Relaxed point defects in Ru3As3Ge4 (Im-3m)

Each is one defect in a periodic cell, named by the atoms that it adds and removes. Nearby atoms may have rearranged, and its site needn't be the most stable one. Unless it was free, the lattice is the bulk crystal's, which may come from another functional.

One interstitial He atom (As6Ge8HeRu6), relaxed in r2SCAN with the lattice free:
21
Lattice="4.3461 4.3461 -4.3461 4.3461 4.3458 4.3458 4.3461 -4.3458 -4.3458" pbc="T T T"
Ge 7.248 1.38 -7.239
Ge 5.79 2.837 -5.782
Ru 4.346 -1.401 -4.337
As 6.519 -0.065 -4.337
Ru 4.346 1.272 -4.337
As 8.692 2.108 -4.337
He 4.346 4.282 -4.338
Ru 7.355 4.281 -4.337
Ru 10.029 4.281 -4.337
Ge 2.902 2.837 -2.893
Ge 5.79 2.837 -2.893
Ge 5.79 5.726 -2.893
As 4.346 -0.065 -2.164
As 8.692 4.281 -2.164
Ge 1.445 1.38 -1.437
Ge 7.247 1.38 -1.437
Ge 7.248 7.183 -1.436
Ru 4.346 4.281 -1.328
As 4.346 2.108 0.009
As 6.519 4.281 0.009
Ru 4.346 4.281 1.345
